Relaxed structures: Pm-3n Nb3Sn(110) on R-3m RbLuO2(10-14)

2 cells of Nb3Sn(110) on 3 of RbLuO2(10-14), with [1-10] along [20-2-1]; the film is strained by +0.6% and −4.6% in the plane and +1.9% along its normal. The learned potential PET-MAD placed the film on the substrate, for up to three pairs of terminations. DFT then relaxed up to 6 Å on each side of the interface, with the rest of the substrate held and the rest of the film rigid, and the same atoms of each slab alone.

The strained slab of Pm-3n Nb3Sn(110) alone (48 Nb and 16 Sn atoms), relaxed in r2SCAN+rVV10:
64
Lattice="0 7.5262 0 -10.0993 0 0 0 0 28" pbc="T T F"
Nb -6.807 2.638 6.93
Nb -1.758 2.638 6.93
Nb -9.332 4.907 6.93
Nb -4.283 4.907 6.93
Nb -8.069 0.008 7.872
Nb -5.544 0.011 7.872
Nb -3.019 0.008 7.872
Nb -0.494 0.011 7.872
Nb -9.332 2.837 8.409
Nb -4.283 2.837 8.409
Nb -6.808 4.708 8.409
Nb -1.758 4.708 8.409
Sn -6.808 1.94 9.689
Sn -1.758 1.94 9.689
Sn -9.332 5.605 9.689
Sn -4.283 5.605 9.689
Nb -9.332 0.904 10.629
Nb -4.283 0.904 10.629
Nb -6.808 6.641 10.629
Nb -1.758 6.641 10.629
Nb -8.07 3.772 11.562
Nb -5.545 3.772 11.562
Nb -3.02 3.772 11.562
Nb -0.496 3.772 11.562
Nb -6.808 0.934 12.465
Nb -1.758 0.934 12.465
Nb -9.333 6.611 12.466
Nb -4.283 6.611 12.466
Sn -9.332 1.892 13.447
Sn -4.283 1.892 13.447
Sn -6.808 5.654 13.447
Sn -1.758 5.654 13.447
Nb -6.808 2.848 14.43
Nb -1.758 2.848 14.43
Nb -9.333 4.697 14.429
Nb -4.283 4.697 14.429
Nb -8.071 0.009 15.351
Nb -5.547 0.01 15.351
Nb -3.021 0.009 15.351
Nb -0.497 0.01 15.351
Nb -9.334 2.84 16.293
Nb -4.284 2.84 16.293
Nb -6.811 4.708 16.293
Nb -1.762 4.708 16.293
Sn -6.809 1.903 17.223
Sn -1.76 1.903 17.223
Sn -9.335 5.643 17.224
Sn -4.285 5.643 17.224
Nb -9.336 0.874 18.242
Nb -4.286 0.874 18.242
Nb -6.811 6.677 18.238
Nb -1.761 6.677 18.238
Nb -8.07 3.773 19.137
Nb -5.547 3.774 19.138
Nb -3.021 3.773 19.137
Nb -0.497 3.774 19.138
Nb -6.806 1.049 20.05
Nb -1.757 1.049 20.05
Nb -9.332 6.509 20.052
Nb -4.283 6.509 20.052
Sn -9.331 1.86 21.038
Sn -4.281 1.86 21.038
Sn -6.808 5.692 21.034
Sn -1.758 5.692 21.034

The interface (24 Lu, 48 Nb, 48 O, 24 Rb and 16 Sn atoms), relaxed in r2SCAN+rVV10:
160
Lattice="0 7.5262 0 -10.0993 0 0 0 0 50.4" pbc="T T F"
Rb -8.411 4.44 7.453
Rb -5.045 4.44 7.453
Rb -1.678 4.44 7.453
O -6.734 6.816 7.786
O -3.368 6.816 7.786
O -0.002 6.816 7.786
Lu -8.418 0.636 8.077
Lu -5.051 0.636 8.077
Lu -1.685 0.636 8.077
O -6.732 2.181 8.175
O -3.366 2.181 8.175
O 0.001 2.181 8.175
O -8.416 0.789 10.203
O -5.05 0.789 10.203
O -1.683 0.789 10.203
Lu -6.734 2.297 10.397
Lu -3.367 2.297 10.397
Lu -0.001 2.297 10.397
Rb -10.097 5.937 10.387
Rb -6.731 5.937 10.387
Rb -3.365 5.937 10.387
O -8.416 3.724 10.678
O -5.049 3.724 10.678
O -1.683 3.724 10.678
O -6.733 2.307 12.675
O -3.366 2.307 12.675
O 0 2.307 12.675
Lu -8.416 3.76 12.934
Lu -5.05 3.76 12.934
Lu -1.683 3.76 12.934
Rb -8.416 7.523 12.934
Rb -5.05 7.523 12.934
Rb -1.683 7.523 12.934
O -6.733 5.214 13.192
O -3.366 5.214 13.192
O 0 5.214 13.192
O -8.416 3.813 15.172
O -5.05 3.813 15.172
O -1.683 3.813 15.172
Rb -6.733 1.503 15.43
Rb -3.366 1.503 15.43
Rb 0 1.503 15.43
Lu -6.733 5.266 15.43
Lu -3.366 5.266 15.43
Lu 0 5.266 15.43
O -8.416 6.719 15.688
O -5.05 6.719 15.688
O -1.683 6.719 15.688
O -6.733 5.318 17.668
O -3.366 5.318 17.668
O 0 5.318 17.668
Rb -8.416 3.009 17.927
Rb -5.05 3.009 17.927
Rb -1.683 3.009 17.927
Lu -8.416 6.772 17.927
Lu -5.05 6.772 17.927
Lu -1.683 6.772 17.927
O -6.733 0.699 18.185
O -3.366 0.699 18.185
O 0 0.699 18.185
O -8.416 6.824 20.165
O -5.05 6.824 20.165
O -1.683 6.824 20.165
Lu -6.733 0.751 20.423
Lu -3.366 0.751 20.423
Lu 0 0.751 20.423
Rb -6.733 4.515 20.423
Rb -3.366 4.515 20.423
Rb 0 4.515 20.423
O -8.416 2.205 20.681
O -5.05 2.205 20.681
O -1.683 2.205 20.681
O -6.726 0.802 22.646
O -3.366 0.81 22.64
O -0.008 0.802 22.648
Lu -8.415 2.205 22.883
Lu -5.043 2.239 22.916
Lu -1.691 2.24 22.914
Rb -8.415 6.03 22.916
Rb -5.05 6.116 23.066
Rb -1.69 6.112 23.055
O -6.712 3.695 23.187
O -0.022 3.697 23.185
O -3.367 3.786 23.318
O -8.418 2.24 25.067
O -5.017 2.287 25.061
O -1.715 2.286 25.059
Lu -10.018 3.649 25.341
Lu -6.814 3.644 25.344
O -8.415 5.038 25.433
Lu -3.366 3.56 25.499
Rb -10.025 7.424 25.679
Rb -6.847 7.404 25.734
Rb -3.372 0.046 26.02
O -5.114 5.032 26.254
O -1.619 5.034 26.25
Sn -5.849 2.078 27.964
Sn -0.867 2.079 27.961
Nb -5.285 4.895 28.242
Nb -1.435 4.898 28.237
Nb -8.408 2.745 28.861
Nb -3.358 2.909 28.913
Nb -9.648 0.18 29.757
Nb -7.152 0.184 29.774
Nb -4.587 0.162 29.771
Nb -2.115 0.171 29.777
Nb -8.4 4.815 30.457
Nb -5.954 3.121 30.615
Nb -0.754 3.123 30.612
Nb -3.352 4.867 30.556
Sn -8.405 2.057 31.645
Sn -3.354 2.114 31.63
Sn -5.877 5.814 31.584
Sn -0.827 5.817 31.581
Nb -5.874 1.075 32.517
Nb -0.833 1.076 32.517
Nb -8.402 6.748 32.521
Nb -3.352 6.8 32.564
Nb -9.659 3.965 33.458
Nb -7.148 3.965 33.461
Nb -4.615 3.983 33.487
Nb -2.09 3.984 33.487
Nb -8.403 1.131 34.395
Nb -3.353 1.131 34.395
Nb -5.878 6.809 34.395
Nb -0.829 6.809 34.395
Sn -5.878 2.089 35.376
Sn -0.829 2.089 35.376
Sn -8.403 5.851 35.377
Sn -3.353 5.851 35.377
Nb -8.403 3.045 36.359
Nb -3.354 3.045 36.359
Nb -5.878 4.894 36.359
Nb -0.828 4.894 36.359
Nb -9.667 0.206 37.281
Nb -7.141 0.207 37.281
Nb -4.617 0.206 37.281
Nb -2.092 0.207 37.281
Nb -5.881 3.024 38.241
Nb -0.831 3.024 38.241
Nb -8.405 4.891 38.219
Nb -3.355 4.891 38.219
Sn -8.405 2.09 39.133
Sn -3.355 2.09 39.133
Sn -5.88 5.852 39.134
Sn -0.83 5.852 39.134
Nb -8.407 6.866 40.19
Nb -3.357 6.866 40.19
Nb -5.881 1.096 40.29
Nb -0.831 1.096 40.29
Nb -9.659 3.982 41.021
Nb -7.151 3.985 41.02
Nb -4.609 3.982 41.021
Nb -2.101 3.985 41.02
Nb -8.406 1.194 41.904
Nb -3.356 1.194 41.904
Nb -5.878 6.62 41.931
Nb -0.828 6.62 41.931
Sn -8.403 5.877 42.995
Sn -3.353 5.877 42.995

The strained slab of Pm-3n Nb3Sn(110) alone (48 Nb and 16 Sn atoms), relaxed in r2SCAN+rVV10:
64
Lattice="0 7.5262 0 -10.0993 0 0 0 0 28.8" pbc="T T F"
Sn -5.877 1.938 6.779
Sn -0.828 1.938 6.779
Nb -8.402 2.69 7.802
Nb -3.352 2.691 7.802
Nb -5.881 4.885 7.863
Nb -0.831 4.885 7.863
Nb -9.657 0.137 8.772
Nb -7.153 0.138 8.772
Nb -4.607 0.137 8.772
Nb -2.103 0.138 8.772
Nb -8.406 4.843 9.399
Nb -3.356 4.843 9.399
Nb -5.881 3.034 9.53
Nb -0.831 3.034 9.53
Sn -8.405 2.067 10.628
Sn -3.356 2.067 10.628
Sn -5.881 5.775 10.631
Sn -0.831 5.775 10.631
Nb -5.88 1.057 11.58
Nb -0.831 1.057 11.58
Nb -8.405 6.771 11.582
Nb -3.356 6.771 11.582
Nb -9.666 3.93 12.496
Nb -7.146 3.93 12.496
Nb -4.616 3.93 12.496
Nb -2.096 3.93 12.496
Nb -8.406 1.089 13.415
Nb -3.357 1.089 13.415
Nb -5.882 6.766 13.415
Nb -0.832 6.766 13.415
Sn -5.881 2.046 14.396
Sn -0.832 2.046 14.396
Sn -8.406 5.808 14.396
Sn -3.356 5.808 14.396
Nb -8.406 3.003 15.378
Nb -3.357 3.003 15.378
Nb -5.881 4.852 15.379
Nb -0.832 4.852 15.379
Nb -9.67 0.164 16.301
Nb -7.145 0.164 16.301
Nb -4.621 0.164 16.301
Nb -2.095 0.164 16.301
Nb -8.408 4.849 17.238
Nb -3.358 4.849 17.238
Nb -5.884 2.981 17.26
Nb -0.835 2.981 17.26
Sn -8.408 2.047 18.153
Sn -3.358 2.047 18.153
Sn -5.883 5.81 18.154
Sn -0.833 5.81 18.154
Nb -8.41 6.823 19.209
Nb -3.36 6.823 19.209
Nb -5.884 1.054 19.309
Nb -0.834 1.054 19.309
Nb -9.662 3.939 20.04
Nb -7.154 3.942 20.039
Nb -4.612 3.939 20.04
Nb -2.104 3.942 20.039
Nb -8.409 1.151 20.923
Nb -3.36 1.151 20.923
Nb -5.881 6.577 20.951
Nb -0.832 6.577 20.951
Sn -8.406 5.834 22.015
Sn -3.356 5.834 22.015

The interface (24 Lu, 48 Nb, 48 O, 24 Rb and 16 Sn atoms), relaxed in r2SCAN+rVV10:
160
Lattice="0 7.5262 0 -10.0993 0 0 0 0 48" pbc="T T F"
Rb -8.411 4.44 6.564
Rb -5.045 4.44 6.564
Rb -1.678 4.44 6.564
O -6.734 6.816 6.897
O -3.368 6.816 6.897
O -0.002 6.816 6.897
Lu -8.418 0.636 7.188
Lu -5.051 0.636 7.188
Lu -1.685 0.636 7.188
O -6.732 2.181 7.286
O -3.366 2.181 7.286
O 0.001 2.181 7.286
O -8.416 0.789 9.314
O -5.05 0.789 9.314
O -1.683 0.789 9.314
Lu -6.734 2.297 9.508
Lu -3.367 2.297 9.508
Lu -0.001 2.297 9.508
Rb -10.097 5.937 9.499
Rb -6.731 5.937 9.499
Rb -3.365 5.937 9.499
O -8.416 3.724 9.789
O -5.049 3.724 9.789
O -1.683 3.724 9.789
O -6.733 2.307 11.787
O -3.366 2.307 11.787
O 0 2.307 11.787
Lu -8.416 3.76 12.045
Lu -5.05 3.76 12.045
Lu -1.683 3.76 12.045
Rb -8.416 7.523 12.045
Rb -5.05 7.523 12.045
Rb -1.683 7.523 12.045
O -6.733 5.214 12.303
O -3.366 5.214 12.303
O 0 5.214 12.303
O -8.416 3.813 14.283
O -5.05 3.813 14.283
O -1.683 3.813 14.283
Rb -6.733 1.503 14.541
Rb -3.366 1.503 14.541
Rb 0 1.503 14.541
Lu -6.733 5.266 14.541
Lu -3.366 5.266 14.541
Lu 0 5.266 14.541
O -8.416 6.719 14.8
O -5.05 6.719 14.8
O -1.683 6.719 14.8
O -6.733 5.318 16.779
O -3.366 5.318 16.779
O 0 5.318 16.779
Rb -8.416 3.009 17.038
Rb -5.05 3.009 17.038
Rb -1.683 3.009 17.038
Lu -8.416 6.772 17.038
Lu -5.05 6.772 17.038
Lu -1.683 6.772 17.038
O -6.733 0.699 17.296
O -3.366 0.699 17.296
O 0 0.699 17.296
O -8.416 6.824 19.276
O -5.05 6.824 19.276
O -1.683 6.824 19.276
Lu -6.733 0.751 19.534
Lu -3.366 0.751 19.534
Lu 0 0.751 19.534
Rb -6.733 4.515 19.534
Rb -3.366 4.515 19.534
Rb 0 4.515 19.534
O -8.416 2.205 19.792
O -5.05 2.205 19.792
O -1.683 2.205 19.792
O -10.097 0.809 21.77
O -6.736 0.809 21.77
O -3.366 0.819 21.765
Lu -8.416 2.234 22.036
Lu -5.047 2.228 22.016
Lu -1.686 2.228 22.017
Rb -8.416 6.081 22.112
Rb -5.035 6.084 22.077
Rb -1.698 6.085 22.077
O -10.09 3.72 22.31
O -6.742 3.72 22.31
O -3.367 3.711 22.271
O -8.416 2.344 24.224
O -5.046 2.317 24.212
O -1.687 2.319 24.212
Lu -6.683 3.723 24.445
Lu -0.05 3.723 24.445
Lu -3.367 3.822 24.397
O -5.07 5.139 24.654
O -1.664 5.14 24.652
Rb -6.709 0.025 24.767
Rb -0.023 0.022 24.77
Rb -3.365 0.18 24.916
O -8.415 5.169 24.98
Sn -8.397 5.424 27.128
Sn -5.822 1.958 27.418
Sn -0.859 1.961 27.428
Sn -3.34 5.449 27.505
Nb -8.388 2.637 28.29
Nb -5.916 4.755 28.296
Nb -0.771 4.757 28.311
Nb -3.344 2.646 28.431
Nb -9.649 7.422 29.08
Nb -7.137 7.42 29.075
Nb -4.614 7.471 29.19
Nb -2.071 7.472 29.192
Nb -8.395 4.561 30.068
Nb -5.85 2.843 30.173
Nb -0.836 2.846 30.18
Nb -3.342 4.54 30.232
Sn -8.392 1.783 31.097
Sn -5.878 5.6 31.126
Sn -0.809 5.603 31.132
Sn -3.344 1.767 31.182
Nb -5.886 0.85 32.104
Nb -0.8 0.853 32.105
Nb -8.391 6.518 32.103
Nb -3.345 6.512 32.109
Nb -9.655 3.691 33.01
Nb -7.131 3.692 33.01
Nb -4.606 3.691 33.01
Nb -2.082 3.692 33.01
Nb -8.392 0.852 33.936
Nb -3.343 0.852 33.936
Nb -5.867 6.53 33.936
Nb -0.818 6.53 33.936
Sn -5.867 1.81 34.917
Sn -0.817 1.81 34.917
Sn -8.392 5.572 34.917
Sn -3.342 5.572 34.917
Nb -8.392 2.767 35.9
Nb -3.342 2.767 35.9
Nb -5.867 4.616 35.9
Nb -0.818 4.616 35.9
Nb -9.653 7.455 36.803
Nb -7.13 7.455 36.803
Nb -4.604 7.455 36.803
Nb -2.08 7.455 36.803
Nb -5.867 2.759 37.785
Nb -0.817 2.759 37.785
Nb -8.394 4.625 37.783
Nb -3.344 4.625 37.783
Sn -8.39 1.795 38.646
Sn -3.341 1.795 38.646
Sn -5.868 5.589 38.643
Sn -0.818 5.589 38.643
Nb -5.868 0.81 39.81
Nb -0.818 0.81 39.81
Nb -8.394 6.572 39.804
Nb -3.344 6.572 39.804
Nb -9.669 3.686 40.487
Nb -7.128 3.701 40.491
Nb -4.619 3.686 40.487
Nb -2.078 3.701 40.491
Nb -8.392 0.967 41.4
Nb -3.342 0.967 41.4
Nb -5.872 6.4 41.404
Nb -0.823 6.4 41.404

The strained slab of Pm-3n Nb3Sn(110) alone (48 Nb and 16 Sn atoms), relaxed in r2SCAN+rVV10:
64
Lattice="0 7.5262 0 -10.0993 0 0 0 0 28" pbc="T T F"
Sn -5.864 1.918 7.014
Sn -0.815 1.918 7.014
Sn -8.391 5.525 7.013
Sn -3.342 5.525 7.013
Nb -8.389 2.676 7.951
Nb -3.34 2.676 7.951
Nb -5.867 4.767 7.952
Nb -0.817 4.767 7.952
Nb -9.654 7.484 8.817
Nb -7.129 7.484 8.816
Nb -4.604 7.484 8.817
Nb -2.08 7.484 8.816
Nb -5.868 2.867 9.789
Nb -0.818 2.867 9.789
Nb -8.393 4.576 9.789
Nb -3.343 4.576 9.789
Sn -8.393 1.821 10.774
Sn -3.343 1.821 10.774
Sn -5.868 5.622 10.774
Sn -0.818 5.622 10.774
Nb -5.868 0.885 11.736
Nb -0.818 0.885 11.736
Nb -8.393 6.557 11.736
Nb -3.343 6.557 11.736
Nb -9.655 3.721 12.646
Nb -7.131 3.722 12.646
Nb -4.605 3.721 12.646
Nb -2.082 3.722 12.646
Nb -8.392 0.882 13.572
Nb -3.342 0.882 13.572
Nb -5.867 6.56 13.572
Nb -0.817 6.56 13.572
Sn -5.867 1.84 14.553
Sn -0.817 1.84 14.553
Sn -8.392 5.603 14.553
Sn -3.342 5.603 14.553
Nb -8.392 2.797 15.536
Nb -3.342 2.797 15.536
Nb -5.867 4.646 15.535
Nb -0.818 4.646 15.535
Nb -9.653 7.485 16.438
Nb -7.129 7.485 16.438
Nb -4.603 7.485 16.438
Nb -2.08 7.485 16.438
Nb -5.867 2.789 17.42
Nb -0.817 2.789 17.42
Nb -8.393 4.656 17.419
Nb -3.344 4.656 17.419
Sn -8.39 1.825 18.282
Sn -3.341 1.825 18.282
Sn -5.867 5.619 18.279
Sn -0.818 5.619 18.279
Nb -5.868 0.84 19.446
Nb -0.818 0.84 19.446
Nb -8.393 6.602 19.44
Nb -3.344 6.602 19.44
Nb -9.669 3.716 20.123
Nb -7.128 3.731 20.126
Nb -4.619 3.716 20.123
Nb -2.078 3.731 20.126
Nb -8.392 0.997 21.036
Nb -3.342 0.997 21.036
Nb -5.872 6.43 21.04
Nb -0.823 6.43 21.04
